Relaxed point defects in GeAs4Te7 (P-3m1)

Each is one defect in a periodic cell, named by the atoms that it adds and removes. Nearby atoms may have rearranged, and its site needn't be the most stable one. Unless it was free, the lattice is the bulk crystal's, which may come from another functional.

Ga in place of one Ge atom (As64GaGe15Te112, charge -1), relaxed in r2SCAN+rVV10:
192
Lattice="16.3053 0 0 8.1527 14.1208 0 0 0 23.177" pbc="T T T"
Ga -0.002 -0.001 0
Ge 4.106 -0.001 -0.002
Ge 12.197 0 0.005
Ge 6.113 3.529 0.011
Ge 10.189 3.526 0.012
Ge 14.252 3.548 -0.001
Ge 18.353 3.557 -0.001
Ge 8.152 7.059 0.001
Ge 6.103 10.561 0.009
Ge 10.203 10.569 -0.002
Te 6.107 1.173 1.74
Te 10.192 1.174 1.741
Te 4.07 4.701 1.74
Te 12.23 4.704 1.741
Te 16.305 4.705 1.746
Te 6.114 8.238 1.74
Te 10.189 8.237 1.74
Te 14.265 8.236 1.742
Te 18.34 8.234 1.741
Te 12.228 11.765 1.748
Te 16.302 11.766 1.742
Te 20.378 11.767 1.75
Te 2.04 1.176 1.761
Te 14.266 1.175 1.757
Te 8.15 4.705 1.756
Te 8.151 11.765 1.757
As 4.026 2.331 3.549
As 12.305 2.343 3.555
As 16.321 2.362 3.598
As 14.283 5.9 3.612
As 18.363 5.894 3.61
As 12.244 9.436 3.607
As 16.325 9.433 3.602
As 20.412 9.427 3.614
As 8.177 9.491 3.552
As 10.203 12.965 3.6
As 14.286 12.964 3.61
As 18.369 12.967 3.618
As 22.449 12.964 3.597
As 8.17 2.404 3.665
As 6.158 5.878 3.667
As 10.189 5.889 3.657
Te -0.001 0.001 5.173
Te 4.071 0.002 5.159
Te 8.144 0 5.178
Te 12.234 0.002 5.163
Te 2.034 3.523 5.161
Te 6.113 3.529 5.179
Te 10.192 3.53 5.179
Te 14.27 3.527 5.164
Te 8.153 7.061 5.178
Te 12.231 7.061 5.174
Te 16.306 7.062 5.165
Te 20.377 7.055 5.178
Te 6.119 10.592 5.163
Te 10.191 10.594 5.163
Te 14.267 10.591 5.166
Te 18.345 10.59 5.166
Te 2.043 1.18 8.176
Te 6.124 1.181 8.171
Te 10.194 1.181 8.172
Te 14.271 1.179 8.173
Te 4.083 4.709 8.174
Te 8.16 4.708 8.172
Te 12.231 4.708 8.172
Te 16.312 4.709 8.172
Te 6.119 8.237 8.173
Te 10.197 8.237 8.17
Te 14.274 8.239 8.174
Te 18.348 8.237 8.173
Te 8.157 11.766 8.174
Te 12.236 11.768 8.172
Te 16.309 11.768 8.173
Te 20.384 11.766 8.172
As 10.196 5.889 9.749
As 4.09 2.359 9.753
As 8.164 2.364 9.755
As 12.237 2.357 9.757
As 16.314 2.361 9.755
As 6.129 5.889 9.754
As 14.275 5.889 9.756
As 18.353 5.89 9.757
As 8.16 9.418 9.756
As 12.238 9.418 9.756
As 16.316 9.419 9.757
As 20.388 9.419 9.757
As 10.202 12.949 9.754
As 14.277 12.95 9.756
As 18.352 12.949 9.756
As 22.427 12.949 9.753
Te 0 0 11.587
Te 4.075 -0.001 11.587
Te 8.152 0 11.587
Te 12.229 0 11.586
Te 2.037 3.529 11.587
Te 6.113 3.529 11.589
Te 10.191 3.53 11.589
Te 14.267 3.529 11.587
Te 4.076 7.06 11.586
Te 8.152 7.06 11.59
Te 12.228 7.06 11.586
Te 16.305 7.059 11.582
Te 6.115 10.59 11.586
Te 10.191 10.59 11.586
Te 14.264 10.59 11.583
Te 18.344 10.591 11.584
As 2.03 1.17 13.418
As 6.105 1.171 13.415
As 10.179 1.17 13.415
As 14.255 1.17 13.417
As 4.068 4.701 13.415
As 8.141 4.701 13.413
As 12.219 4.701 13.415
As 16.297 4.703 13.415
As 6.104 8.229 13.415
As 10.182 8.231 13.416
As 14.26 8.23 13.422
As 18.326 8.229 13.416
As 8.142 11.76 13.416
As 12.219 11.763 13.415
As 16.292 11.755 13.416
As 20.367 11.76 13.418
Te 4.073 2.353 14.999
Te 8.148 2.352 14.998
Te 12.222 2.352 14.999
Te 16.301 2.355 14.996
Te 6.109 5.882 14.999
Te 10.183 5.879 14.995
Te 14.261 5.883 15.002
Te 18.336 5.882 15
Te 8.146 9.411 15
Te 12.227 9.411 14.999
Te 16.298 9.412 14.998
Te 20.372 9.41 14.996
Te 10.186 12.943 14.998
Te 14.263 12.939 14.997
Te 18.334 12.939 14.998
Te 22.413 12.94 14.997
Te 0.001 -0.001 18.011
Te 6.111 3.53 18.014
Te 10.192 3.53 18.014
Te 14.266 3.526 18.018
Te 18.34 3.529 18.018
Te 4.078 7.064 18.002
Te 8.153 7.058 18.016
Te 12.226 7.059 18.005
Te 16.307 7.059 18.001
Te 6.117 10.595 18.017
Te 10.186 10.594 18.016
Te 14.266 10.591 18.001
Te 18.344 10.591 18.001
Te 12.225 14.119 18.02
Te 16.31 14.119 18.002
Te 20.386 14.118 18.02
As 14.268 8.229 19.518
As 18.298 8.241 19.517
As 16.286 11.715 19.515
As 2.009 1.154 19.583
As 6.087 1.153 19.566
As 10.168 1.151 19.569
As 14.252 1.15 19.586
As 16.278 4.625 19.624
As 4.045 4.688 19.566
As 8.13 4.683 19.574
As 12.214 4.681 19.571
As 6.092 8.223 19.567
As 10.174 8.221 19.569
As 8.131 11.757 19.582
As 12.148 11.775 19.623
As 20.427 11.786 19.628
Te 4.081 2.353 21.429
Te 8.154 2.354 21.435
Te 12.229 2.356 21.43
Te 16.305 2.356 21.421
Te 6.116 5.884 21.434
Te 10.191 5.884 21.434
Te 14.268 5.881 21.434
Te 18.343 5.881 21.435
Te 8.153 9.414 21.432
Te 12.226 9.417 21.436
Te 16.307 9.414 21.421
Te 20.388 9.418 21.437
Te 10.192 12.945 21.421
Te 14.265 12.946 21.435
Te 18.351 12.947 21.437
Te 22.419 12.944 21.416
Ge 4.075 7.056 23.17
Ge 12.227 7.057 23.17
Ge 16.303 7.057 23.171
Ge 14.266 10.593 23.17
Ge 18.342 10.587 23.168
Ge 16.301 14.118 23.173

One interstitial H atom (As28Ge7HTe49, charge +1), loosely relaxed in r2SCAN+rVV10:
85
Lattice="8.1527 7.0604 0 10.1908 -3.5302 0 -4.0763 0 -23.177" pbc="T T T"
Ge 4.094 0.013 -23.158
Ge -4.038 0.018 -23.133
Ge 0.01 0.011 -23.139
Ge 8.165 -0.013 -23.148
Ge 2.061 3.537 -23.146
Ge 6.118 3.537 -23.136
Ge 10.258 3.574 -23.086
Te 4.075 -2.357 -21.414
Te -2.032 1.176 -21.413
Te 2.047 1.178 -21.4
Te 6.119 1.177 -21.396
Te 10.191 1.172 -21.392
Te 4.094 4.706 -21.401
Te 8.165 4.707 -21.393
As 0.044 2.355 -19.554
As 4.103 2.35 -19.571
As 8.174 2.357 -19.573
As 12.232 2.355 -19.565
As 2.045 -1.18 -19.547
As 6.163 -1.161 -19.527
As 6.12 5.874 -19.53
Te 0.009 -0.037 -17.983
Te 4.089 -0.027 -17.995
Te 8.149 -0.035 -17.995
Te 2.034 3.495 -18.002
Te 6.109 3.511 -17.997
Te 10.199 3.5 -18.002
Te 14.259 3.499 -18.003
Te 6.072 1.191 -15.065
Te 10.172 1.156 -15.057
Te 8.136 4.723 -15.068
Te 8.125 -2.348 -15.013
Te 2.028 1.179 -15.008
Te 4.029 4.722 -15.018
Te 12.22 4.73 -15.015
As 8.038 2.299 -13.649
As 2.001 -1.178 -13.483
As 12.234 2.328 -13.474
As 6 5.905 -13.467
As 6.066 -1.24 -13.404
As 10.122 -1.198 -13.405
As 3.975 2.266 -13.358
Te 14.235 3.51 -11.657
Te -0.036 -0.019 -11.616
Te 4.047 -0.016 -11.637
Te 8.13 -0.014 -11.608
Te 2.003 3.5 -11.612
Te 6.08 3.51 -11.582
Te 10.131 3.49 -11.565
As 11.86 4.483 -9.87
As 8.194 -2.346 -9.836
As 2.02 1.149 -9.841
As 10.116 1.106 -9.754
As 6.099 1.227 -9.81
As 4.075 4.658 -9.801
As 8.031 4.697 -9.771
Te 6.094 -1.223 -8.221
Te 10.174 -1.243 -8.215
Te 4.041 2.327 -8.227
Te 8.103 2.319 -8.205
Te 12.126 2.284 -8.209
Te 6.071 5.847 -8.21
Te 10.102 5.812 -8.224
H 7.071 -0.628 -6.941
Te 0.023 0.039 -5.117
Te 4.09 0.039 -5.132
Te 8.211 0.06 -5.071
Te 12.258 0.054 -5.106
Te 6.141 3.56 -5.119
Te 10.221 3.574 -5.103
Te 14.281 3.564 -5.126
As 8.148 -2.33 -3.572
As 2.039 1.197 -3.557
As 6.136 1.183 -3.582
As 12.246 4.739 -3.566
As 14.316 1.186 -3.542
As 10.333 1.259 -3.475
As 8.168 4.725 -3.549
Te 6.13 -1.168 -1.703
Te 10.208 -1.168 -1.701
Te 4.089 2.363 -1.7
Te 8.165 2.369 -1.69
Te 12.247 2.366 -1.718
Te 16.318 2.362 -1.703
Te 10.205 5.896 -1.708

One interstitial H atom (As28Ge7HTe49, charge -1), loosely relaxed in r2SCAN+rVV10:
85
Lattice="8.1527 7.0604 0 10.1908 -3.5302 0 -4.0763 0 -23.177" pbc="T T T"
Ge -0.024 0.01 -23.165
Ge 8.164 0.028 -23.157
Ge 6.124 -3.523 -23.138
Ge 4.05 0.019 -23.137
Ge 2.017 3.542 -23.122
Ge 6.113 3.55 -23.134
Ge 10.147 3.551 -23.147
Te 4.052 -2.356 -21.414
Te -2.067 1.17 -21.401
Te 2.018 1.164 -21.397
Te 6.093 1.161 -21.409
Te 10.173 1.163 -21.419
Te 4.061 4.688 -21.418
Te 8.127 4.695 -21.408
As 6.107 -1.184 -19.574
As 4.074 2.355 -19.576
As 8.126 2.375 -19.552
As 12.223 2.363 -19.562
As 6.107 5.898 -19.551
As 2.07 -1.174 -19.547
As -0.018 2.359 -19.531
Te -0.021 -0.049 -17.984
Te 4.042 -0.031 -17.999
Te 8.115 -0.028 -17.996
Te 2.02 3.494 -18.008
Te 6.101 3.501 -17.991
Te 10.188 3.474 -18.001
Te 14.23 3.491 -18
Te 8.132 -2.307 -15.139
Te 6.106 1.146 -15.062
Te 4.084 4.651 -15.09
Te 8.282 4.663 -15.123
Te 12.26 4.706 -15.072
Te 2.066 1.163 -15.025
Te 10.245 1.156 -15.047
As 5.939 5.987 -13.659
As 6.099 -1.201 -13.61
As 2.018 -1.276 -13.496
As 12.264 2.288 -13.483
As 8.347 2.444 -13.492
As 10.339 -1.188 -13.425
As 4.118 2.144 -13.35
Te 14.386 3.423 -11.798
Te 0.031 -0.035 -11.673
Te 2.024 3.495 -11.722
Te 10.244 3.533 -11.745
Te 4.087 -0.07 -11.621
Te 8.188 -0.009 -11.62
Te 6.128 3.452 -11.614
H 12.912 4.175 -10.255
As 8.17 -2.281 -9.965
As 6.119 1.256 -9.953
As 1.98 1.115 -9.877
As 10.105 1.15 -9.812
As 4.162 4.584 -9.754
As 8.134 4.773 -9.725
As 12.263 4.577 -8.93
Te 10.13 -1.146 -8.334
Te 4.102 2.255 -8.26
Te 8.161 2.341 -8.263
Te 6.083 5.775 -8.281
Te 6.298 -1.27 -8.096
Te 1.481 -0.827 -8.013
Te 12.316 2.047 -8.035
Te 4.057 0.009 -5.154
Te 10.175 3.581 -5.165
Te 12.208 -0.013 -5.117
Te -0.091 0.073 -5.056
Te 8.149 0.051 -5.107
Te 14.269 3.542 -5.109
Te 6.108 3.563 -5.131
As 6.109 1.203 -3.585
As 10.151 1.215 -3.578
As 14.242 1.2 -3.569
As 8.115 4.722 -3.556
As 12.205 4.743 -3.617
As 8.125 -2.338 -3.48
As 1.994 1.213 -3.546
Te 10.18 -1.172 -1.713
Te 6.063 -1.148 -1.683
Te 4.056 2.35 -1.698
Te 8.135 2.353 -1.736
Te 12.218 2.353 -1.7
Te 16.279 2.356 -1.716
Te 10.166 5.876 -1.701

One interstitial H atom (As28Ge7HTe49, atomic moments summing to 0.6 μB), loosely relaxed in r2SCAN+rVV10:
85
Lattice="8.1527 7.0604 0 10.1908 -3.5302 0 -4.0763 0 -23.177" pbc="T T T"
Ge 10.169 3.549 -23.157
Ge 6.119 -3.517 -23.135
Ge -0.025 0.016 -23.146
Ge 4.062 0.012 -23.134
Ge 8.152 0.024 -23.148
Ge 2.024 3.545 -23.132
Ge 6.117 3.549 -23.135
Te 4.05 -2.358 -21.407
Te -2.067 1.177 -21.401
Te 2.012 1.171 -21.399
Te 6.087 1.167 -21.408
Te 10.168 1.167 -21.414
Te 4.059 4.693 -21.408
Te 8.126 4.697 -21.41
As 6.108 -1.18 -19.554
As 4.077 2.363 -19.569
As 8.143 2.37 -19.556
As 12.23 2.356 -19.553
As 6.112 5.89 -19.554
As 2.068 -1.168 -19.549
As -0.009 2.361 -19.542
Te -0.022 -0.047 -17.991
Te 4.04 -0.033 -17.991
Te 8.116 -0.024 -17.989
Te 2.012 3.493 -17.996
Te 6.095 3.501 -17.992
Te 10.174 3.483 -17.998
Te 14.231 3.496 -17.998
Te 8.163 -2.335 -15.112
Te 4.084 4.669 -15.085
Te 8.252 4.662 -15.089
Te 12.251 4.703 -15.057
Te 6.103 1.147 -15.045
Te 2.057 1.162 -15.017
Te 10.232 1.158 -15.035
As 6.029 5.922 -13.66
As 6.096 -1.197 -13.559
As 2.036 -1.243 -13.466
As 12.26 2.296 -13.493
As 8.304 2.408 -13.455
As 10.27 -1.212 -13.424
As 4.099 2.151 -13.365
Te 14.39 3.417 -11.755
Te 0.016 -0.038 -11.651
Te 2.021 3.48 -11.675
Te 10.213 3.52 -11.7
Te 4.071 -0.059 -11.644
Te 8.172 -0.023 -11.616
Te 6.134 3.468 -11.6
H 13.005 4.167 -10.46
As 8.173 -2.339 -9.938
As 10.148 1.137 -9.871
As 6.124 1.246 -9.903
As 1.993 1.158 -9.845
As 4.163 4.637 -9.832
As 8.136 4.718 -9.762
As 12.225 4.638 -9.15
Te 10.136 -1.172 -8.296
Te 4.075 2.299 -8.26
Te 8.148 2.309 -8.265
Te 6.084 5.797 -8.282
Te 6.199 -1.262 -8.124
Te 12.252 2.186 -8.112
Te 1.627 -0.961 -8.012
Te 4.057 0.021 -5.135
Te 8.145 0.039 -5.096
Te 12.217 0.002 -5.11
Te -0.073 0.071 -5.081
Te 14.255 3.55 -5.097
Te 6.105 3.566 -5.116
Te 10.172 3.571 -5.137
As 2.015 1.202 -3.558
As 6.112 1.213 -3.563
As 10.169 1.205 -3.564
As 14.251 1.2 -3.554
As 8.132 4.726 -3.561
As 12.214 4.744 -3.584
As 8.117 -2.324 -3.498
Te 6.069 -1.154 -1.694
Te 10.165 -1.174 -1.706
Te 4.054 2.353 -1.698
Te 8.132 2.355 -1.728
Te 12.209 2.356 -1.702
Te 16.281 2.357 -1.707
Te 10.164 5.882 -1.697

Sb in place of one Te atom (As28Ge7SbTe48, charge -1), loosely relaxed in r2SCAN+rVV10:
84
Lattice="8.1527 7.0604 0 10.1908 -3.5302 0 -4.0763 0 -23.177" pbc="T T T"
Te 8.149 4.699 -21.453
Te 4.078 -2.36 -21.444
Te -2.037 1.173 -21.439
Te 2.033 1.17 -21.445
Te 6.112 1.17 -21.448
Te 10.192 1.178 -21.447
Te 4.074 4.699 -21.444
As 2.046 -1.183 -19.594
As 6.118 -1.196 -19.581
As -0.009 2.336 -19.584
As 4.08 2.344 -19.58
As 8.153 2.341 -19.588
As 12.225 2.34 -19.578
As 6.113 5.875 -19.592
Te -0.011 -0.036 -18.041
Te 4.055 -0.045 -18.033
Te 8.141 -0.026 -18.036
Te 2.03 3.494 -18.031
Te 6.11 3.49 -18.032
Te 10.175 3.5 -18.034
Te 14.269 3.493 -18.035
Te 8.17 -2.301 -14.99
Te 2.026 1.207 -14.981
Te 6.093 1.183 -14.985
Te 10.212 1.225 -14.984
Te 4.098 4.72 -14.978
Te 8.157 4.736 -14.961
Te 12.271 4.703 -15
As 6.114 -1.179 -13.494
As 12.256 2.405 -13.453
As 10.124 -1.165 -13.422
As 4.09 2.291 -13.424
As 1.946 -1.116 -13.34
As 8.233 2.386 -13.332
As 6.087 5.779 -13.316
Te 0.029 0 -11.629
Te 4.08 -0.002 -11.584
Te 8.144 0.01 -11.584
Te 12.237 0.005 -11.554
Te 10.17 3.516 -11.643
Te 14.267 3.537 -11.58
Te 6.115 3.551 -11.635
As 2.074 1.197 -9.852
As 10.199 1.158 -9.84
As 4.077 4.742 -9.835
As 8.171 4.71 -9.8
As 8.087 -2.302 -9.618
As 6.104 1.106 -9.584
As 12.307 4.746 -9.62
Te 2.034 -1.198 -8.2
Te 10.183 -1.181 -8.202
Te 4.055 2.335 -8.187
Te 8.144 2.346 -8.189
Te 12.238 2.326 -8.203
Te 6.125 5.872 -8.208
Sb 6.107 -1.199 -8.065
Te 0.015 0.037 -5.164
Te 4.08 0.04 -5.172
Te 8.171 0.043 -5.169
Te 12.241 0.038 -5.159
Te 6.121 3.566 -5.166
Te 10.208 3.562 -5.169
Te 14.281 3.558 -5.169
As 8.148 -2.341 -3.614
As 2.028 1.181 -3.604
As 6.105 1.192 -3.61
As 10.188 1.194 -3.608
As 14.259 1.176 -3.609
As 8.149 4.713 -3.608
As 12.225 4.718 -3.614
Te 6.118 -1.168 -1.753
Te 10.194 -1.169 -1.75
Te 4.083 2.358 -1.752
Te 8.151 2.36 -1.754
Te 12.238 2.363 -1.75
Te 16.314 2.365 -1.751
Te 10.192 5.889 -1.756
Ge 4.08 -0.004 -0.007
Ge 8.15 -0.004 -0.003
Ge 12.228 0.003 -0.001
Ge 6.11 3.532 -0.008
Ge 10.189 3.53 0.001
Ge 14.262 3.531 -0.007
Ge 8.149 7.059 -0.014

One Te vacancy (As28Ge7Te48), relaxed in r2SCAN+D4:
83
Lattice="8.153 7.0607 0 -10.1912 3.5303 0 -2.0382 -3.5303 23.3127" pbc="T T T"
Ge -1.973 3.396 0.012
Ge 2.109 3.402 0.014
Ge 4.135 6.919 0.013
Ge -1.978 10.459 0.001
Te -2.018 1.179 1.736
Te -8.129 4.708 1.737
Te -4.053 4.714 1.738
Te 0.017 4.712 1.723
Te 4.102 4.711 1.73
Te -2.009 8.244 1.749
Te 2.055 8.245 1.727
As -8.088 2.212 3.61
As -4.004 2.242 3.614
As 0.082 2.203 3.569
As -6.026 5.749 3.607
As -1.994 5.728 3.557
As 6.228 5.747 3.601
As 2.112 5.777 3.601
Te 0.029 -0.004 5.147
Te -2.03 3.529 5.146
Te -4.047 7.047 5.148
Te -6.073 3.534 5.166
Te 2.073 3.55 5.154
Te 0.036 7.035 5.156
Te 4.081 7.065 5.159
Te -2.139 1.259 8.017
Te 2.042 1.346 7.975
Te -2.011 8.293 7.972
Te -6.265 1.328 8.299
Te 0.02 4.619 8.293
Te -4.066 4.79 8.323
Te 4.196 4.889 8.305
As -1.876 -1.064 9.439
As -0.081 2.265 9.428
As -8.303 2.576 9.359
As -5.836 6.079 9.938
As -4.307 2.501 9.991
As -1.974 5.629 9.988
As 2.094 5.951 10.245
Te -2.024 3.52 11.604
Te -4.025 7.173 11.606
Te -4.077 0.132 11.699
Te -6.14 3.647 11.663
Te 2.063 3.614 11.718
Te -0.008 7.105 11.713
As 4.02 4.534 13.423
As 0.061 4.958 13.415
As -5.869 1.171 13.493
As -4.194 4.672 13.458
As -1.183 0.849 13.577
As 1.401 0.899 13.708
As -10.159 1.121 13.968
Te -6.042 5.945 15.03
Te -4.12 2.465 15.06
Te 2.083 5.954 15.051
Te -1.972 -1.106 15.186
Te -2.006 5.847 15.16
Te -8.195 2.377 15.275
Te -0.016 2.456 15.277
Te -8.132 -0.025 18.14
Te -6.105 3.531 18.142
Te 2.069 3.512 18.144
Te -4.037 7.062 18.125
Te -4.059 -0.012 18.15
Te 0.024 -0.02 18.181
Te -2.041 3.49 18.167
As -10.158 1.016 19.691
As -6.078 0.989 19.715
As -1.982 1.004 19.737
As 2.099 0.992 19.729
As -4.062 4.507 19.722
As 0.054 4.527 19.706
As 4.151 4.56 19.69
Te -6.098 -1.182 21.555
Te -2.018 -1.19 21.575
Te -8.125 2.351 21.586
Te -4.067 2.351 21.562
Te 0.014 2.35 21.575
Te 4.098 2.362 21.576
Te -2.018 5.879 21.572
Ge -8.118 -0.156 23.275
Ge -6.074 3.413 23.3
Ge -1.973 3.403 23.299

One Te vacancy (As28Ge7Te48), relaxed in r2SCAN+rVV10:
83
Lattice="8.1527 7.0604 0 10.1908 -3.5302 0 -4.0763 0 -23.1751" pbc="T T T"
Ge 4.031 0 -23.159
Ge 14.233 3.518 -23.152
Te 6.197 1.178 -21.452
Te 4.165 4.706 -21.454
Te 4.171 -2.357 -21.431
Te -1.941 1.194 -21.446
Te 2.132 1.164 -21.422
Te 10.274 1.17 -21.439
Te 8.263 4.715 -21.419
As 1.98 -1.208 -19.58
As 4.031 2.32 -19.567
As 12.161 2.33 -19.593
As 8.092 2.397 -19.644
As 6.022 5.837 -19.623
As 6.065 -1.236 -19.535
As -0.07 2.315 -19.501
Te 6.189 3.547 -18.052
Te 0.072 -0.044 -18.009
Te 4.163 -0.024 -17.995
Te 8.21 -0.039 -17.983
Te 2.139 3.512 -17.995
Te 10.247 3.483 -18.024
Te 14.316 3.488 -18.029
Te 12.237 4.671 -15.191
Te 8.274 -2.438 -15.111
Te 10.149 1.119 -15.052
Te 2.087 1.188 -14.957
Te 6.089 1.345 -15.028
Te 8.187 4.71 -14.966
Te 4.108 4.842 -14.981
As 12.094 2.315 -13.772
As 6.136 -1.75 -13.661
As 1.844 -1.223 -13.363
As 4.086 2.186 -13.386
As 7.944 2.481 -13.423
As 10.315 -1.129 -13.318
As 5.233 6.529 -13.284
Te 0.065 -0.027 -11.635
Te 4.158 0.013 -11.637
Te 12.222 0.017 -11.622
Te 6.158 3.621 -11.568
Te 8.129 -0.036 -11.548
Te 10.246 3.516 -11.519
As 2.038 1.131 -10.137
As 9.99 1.04 -9.916
As 6.028 1.402 -9.909
As 8.283 4.571 -9.795
As 7.963 -2.252 -9.587
As 12.276 4.576 -9.528
As 4.156 4.846 -9.312
Te 10.081 -1.331 -8.327
Te 2.204 -1.238 -8.237
Te 8.176 2.319 -8.236
Te 4.108 2.443 -8.183
Te 6.1 -1.074 -8.054
Te 12.256 2.316 -7.954
Te 6.247 5.92 -8.001
Te 0.095 0.023 -5.177
Te 8.221 0.034 -5.165
Te 12.273 0.036 -5.177
Te 4.144 0.054 -5.162
Te 6.202 3.562 -5.192
Te 14.328 3.578 -5.17
Te 10.248 3.569 -5.148
As 8.044 -2.341 -3.581
As 1.943 1.179 -3.595
As 6.051 1.19 -3.639
As 10.114 1.165 -3.592
As 14.199 1.227 -3.643
As 8.103 4.694 -3.625
As 12.148 4.713 -3.575
Te 10.28 -1.162 -1.758
Te 12.327 2.368 -1.751
Te 6.204 -1.166 -1.744
Te 4.169 2.376 -1.74
Te 8.237 2.37 -1.727
Te 16.388 2.363 -1.74
Te 10.277 5.9 -1.748
Ge 4.027 0.041 -0.037
Ge 12.184 -0.014 -0.013
Ge 6.05 3.519 -0.034
Ge 10.149 3.5 -0.016
Ge 14.254 3.493 -0.02

One Te vacancy (As28Ge7Te48, charge +1, atomic moments summing to 0.6 μB), relaxed in r2SCAN+rVV10:
83
Lattice="8.1527 7.0604 0 10.1908 -3.5302 0 -4.0763 0 -23.1751" pbc="T T T"
Ge -4.072 0.002 -23.158
Ge 6.102 3.529 -23.169
Ge 10.187 3.539 -23.165
Ge -0.019 0.011 -23.149
Te 4.072 -2.318 -21.429
Te -2.027 1.226 -21.442
Te 2.056 1.225 -21.424
Te 6.117 1.226 -21.416
Te 10.196 1.221 -21.418
Te 4.1 4.749 -21.41
Te 8.163 4.764 -21.415
As 2.033 -1.197 -19.559
As 6.107 -1.18 -19.565
As 0.01 2.345 -19.575
As 4.089 2.336 -19.576
As 8.144 2.321 -19.589
As 12.217 2.343 -19.565
As 6.107 5.861 -19.555
Te 0.015 0.016 -17.997
Te 4.102 0.011 -18.01
Te 8.144 0.009 -18.029
Te 2.029 3.532 -18.019
Te 10.195 3.534 -18.019
Te 14.266 3.549 -18.009
Te 6.116 3.555 -18.009
Te 12.254 4.712 -15.057
Te 8.158 4.799 -15.135
Te 8.128 -2.318 -15.003
Te 2.094 1.228 -15.047
Te 6.107 1.225 -15.025
Te 10.155 1.155 -15.032
Te 4.069 4.744 -15.019
As 2.088 -1.156 -13.696
As 8.089 2.201 -13.532
As 6.126 -1.329 -13.418
As 10.057 -1.119 -13.42
As 12.329 2.259 -13.387
As 6.066 5.758 -13.442
As 4.032 2.198 -13.331
Te 8.158 0.036 -11.672
Te 14.257 3.484 -11.667
Te 4.064 0.029 -11.6
Te 12.229 0.006 -11.591
Te -0.055 0.021 -11.475
Te 6.146 3.496 -11.523
Te 10.236 3.593 -11.456
As 2.131 1.079 -9.786
As 10.154 1.124 -9.767
As 12.037 4.498 -9.755
As 4.096 4.668 -9.801
As 8.402 -2.478 -9.75
As 6.08 1.209 -9.658
As 8.124 4.64 -9.695
Te 2.047 -1.203 -8.157
Te 10.206 -1.196 -8.171
Te 4.114 2.329 -8.21
Te 8.128 2.31 -8.16
Te 12.189 2.276 -8.175
Te 6.126 5.864 -8.16
Te 0.012 0.064 -5.152
Te 4.117 0.059 -5.162
Te 8.135 0.053 -5.152
Te 14.271 3.644 -5.169
Te 12.241 0.069 -5.148
Te 6.128 3.61 -5.141
Te 10.198 3.61 -5.148
As 8.108 -2.341 -3.603
As 2.008 1.157 -3.6
As 6.114 1.157 -3.61
As 10.195 1.179 -3.601
As 14.257 1.178 -3.566
As 8.135 4.711 -3.574
As 12.22 4.708 -3.603
Te 12.23 2.403 -1.755
Te 6.129 -1.121 -1.736
Te 10.214 -1.134 -1.741
Te 4.09 2.436 -1.741
Te 8.172 2.408 -1.722
Te 16.304 2.408 -1.731
Te 10.209 5.943 -1.731
Ge 8.147 -0.011 -0.011
Ge 12.232 -0.011 -0.013
Ge 6.113 3.528 -0.015

One Te vacancy (As28Ge7Te48, charge +2), relaxed in HSE06:
83
Lattice="8.1527 7.0604 0 10.1908 -3.5302 0 -4.0763 0 -23.1751" pbc="T T T"
Ge 10.294 3.546 -23.156
Ge 4.154 0.138 -23.111
Ge 0.099 0.224 -23.131
Te -2.043 1.18 -21.487
Te 10.159 1.186 -21.452
Te 8.148 4.717 -21.457
Te 4.077 -2.392 -21.428
Te 2.026 1.184 -21.439
Te 6.071 1.171 -21.436
Te 4.065 4.697 -21.423
As 8.298 2.536 -19.762
As 12.415 2.384 -19.719
As 4.24 2.543 -19.69
As 2.269 -1.229 -19.612
As 6.228 5.977 -19.644
As 6.201 -1.138 -19.445
As 0.092 2.358 -19.444
Te 0.009 -0.029 -18.072
Te 6.14 3.549 -18.123
Te 10.161 3.501 -18.118
Te 14.279 3.466 -18.116
Te 4.095 -0.106 -18.019
Te 8.149 -0.008 -17.989
Te 2.038 3.482 -18.044
Te 8.086 -2.355 -15.417
Te 4.064 4.6 -15.263
Te 12.123 4.593 -15.332
Te 6.01 1.001 -15.015
Te 1.966 1.152 -14.931
Te 7.9 4.775 -14.922
Te 10.301 1.268 -14.842
As 6.031 -1.418 -14.019
As 5.864 6.016 -13.901
As 12.423 2.384 -13.841
As 1.685 -1.111 -13.372
As 10.366 -1.019 -13.36
As 4.069 1.979 -13.387
As 8.054 2.304 -12.942
Te 3.977 -0.104 -11.678
Te -0.061 -0.058 -11.629
Te 1.961 3.452 -11.641
Te 8.042 -0.057 -11.537
Te 10.084 3.439 -11.543
Te 6.041 3.51 -11.526
As 2.012 1.115 -10.246
As 9.855 0.887 -9.807
As 6.006 1.446 -9.835
As 8.364 4.552 -9.839
As 7.782 -2.5 -9.291
As 12.31 4.489 -9.275
As 3.993 4.836 -9.225
Te 9.893 -1.384 -8.277
Te 8.057 2.259 -8.26
Te 10.261 5.706 -8.253
Te 4.002 2.417 -8.238
Te 5.935 -1.2 -7.872
Te 12.095 2.216 -7.86
Te 6.032 5.841 -7.862
Te 12.189 -0.006 -5.161
Te 0.047 0.039 -5.067
Te 4.074 0.058 -5.106
Te 8.145 0.061 -5.063
Te 6.14 3.582 -5.098
Te 10.196 3.567 -5.112
Te 14.315 3.6 -5.097
As 10.349 1.283 -3.662
As 2.084 1.241 -3.63
As 14.525 1.35 -3.583
As 12.464 4.858 -3.56
As 8.249 -2.188 -3.459
As 6.257 1.296 -3.532
As 8.362 4.817 -3.54
Te 6.127 -1.17 -1.768
Te 16.284 2.355 -1.752
Te 10.182 -1.156 -1.737
Te 4.053 2.397 -1.705
Te 8.124 2.365 -1.718
Te 12.213 2.372 -1.739
Te 10.198 5.875 -1.748
Ge 0.197 0.127 -0.081
Ge 12.357 0.13 -0.008
Ge 6.172 3.533 -0.036
Ge 10.356 3.54 -0.045
